Relaxed point defects in Sr8MgAl3Nb4O24 (P4/m)

Each is one defect in a periodic cell, named by the atoms that it adds and removes. Nearby atoms may have rearranged, and its site needn't be the most stable one. Unless it was free, the lattice is the bulk crystal's, which may come from another functional.

One O vacancy (Al6Mg2Nb8O47Sr16), relaxed in r2SCAN:
79
Lattice="-7.8361 -7.8361 0 0 7.8361 7.8407 -15.6722 15.6722 15.6815" pbc="T T T"
Mg -7.835 -7.784 0.035
Sr -5.798 -1.872 1.977
O -3.918 0 2.001
Sr -2.038 1.872 1.977
O -9.652 -3.923 3.695
O -7.842 -1.999 3.908
O -5.83 0.013 3.932
Al -3.918 0 3.915
O -3.894 1.934 3.914
Sr -5.781 1.914 5.806
O -7.84 0.172 5.873
O -3.795 3.917 5.863
Sr -1.931 5.922 5.935
O -9.834 3.93 7.749
Nb -7.836 3.918 7.658
O -5.838 3.906 7.749
Nb -11.754 0 7.829
O -9.823 0.065 7.839
O -11.789 2.001 7.815
O -3.883 5.835 7.815
O -5.85 7.771 7.839
Mg -7.837 7.784 7.876
O -7.845 2.186 8.386
O -7.827 5.65 8.386
O -11.742 3.919 9.746
Sr -13.739 1.94 9.775
O -15.672 3.918 9.849
Sr -9.87 5.962 9.815
O -11.754 7.836 9.84
O -7.838 7.946 9.862
Al -15.672 3.918 11.711
Nb -11.722 3.919 11.716
O -13.694 3.926 11.765
O -15.68 5.793 11.757
O -11.718 5.903 11.756
Nb -15.671 7.808 11.769
O -13.664 7.81 11.771
Al -11.754 7.836 11.755
O -9.844 7.862 11.771
Nb -7.837 7.864 11.769
O -11.791 9.769 11.756
O -7.829 9.88 11.757
O -9.814 11.747 11.765
Sr -17.727 5.922 13.647
Sr -13.617 5.922 13.648
Sr -9.891 9.75 13.648
O -7.836 11.754 13.637
O -15.669 7.664 13.714
O -11.754 7.836 13.668
O -11.877 11.755 13.703
Sr -17.604 9.751 13.773
Sr -13.741 9.75 13.776
Sr -13.74 13.757 13.773
O -15.688 9.815 15.626
O -15.656 13.693 15.626
Nb -19.59 7.836 15.67
O -21.52 7.93 15.674
O -19.527 9.838 15.657
O -13.686 11.739 15.713
O -17.658 11.77 15.713
Nb -15.672 11.754 15.722
Al -11.783 11.754 15.658
O -11.817 13.671 15.657
O -9.824 15.579 15.674
Sr -17.606 9.777 17.615
O -19.602 11.754 17.587
Sr -17.606 13.732 17.615
Sr -13.739 13.731 17.615
O -15.67 15.562 17.703
Sr -13.638 17.547 17.656
O -21.692 11.76 19.376
Nb -19.622 11.753 19.557
O -19.614 13.738 19.595
O -17.679 15.659 19.613
O -15.666 17.671 19.59
Al -15.672 19.59 19.792
O -19.59 15.672 21.508
O -15.672 19.59 21.55
Al -19.561 19.59 23.499
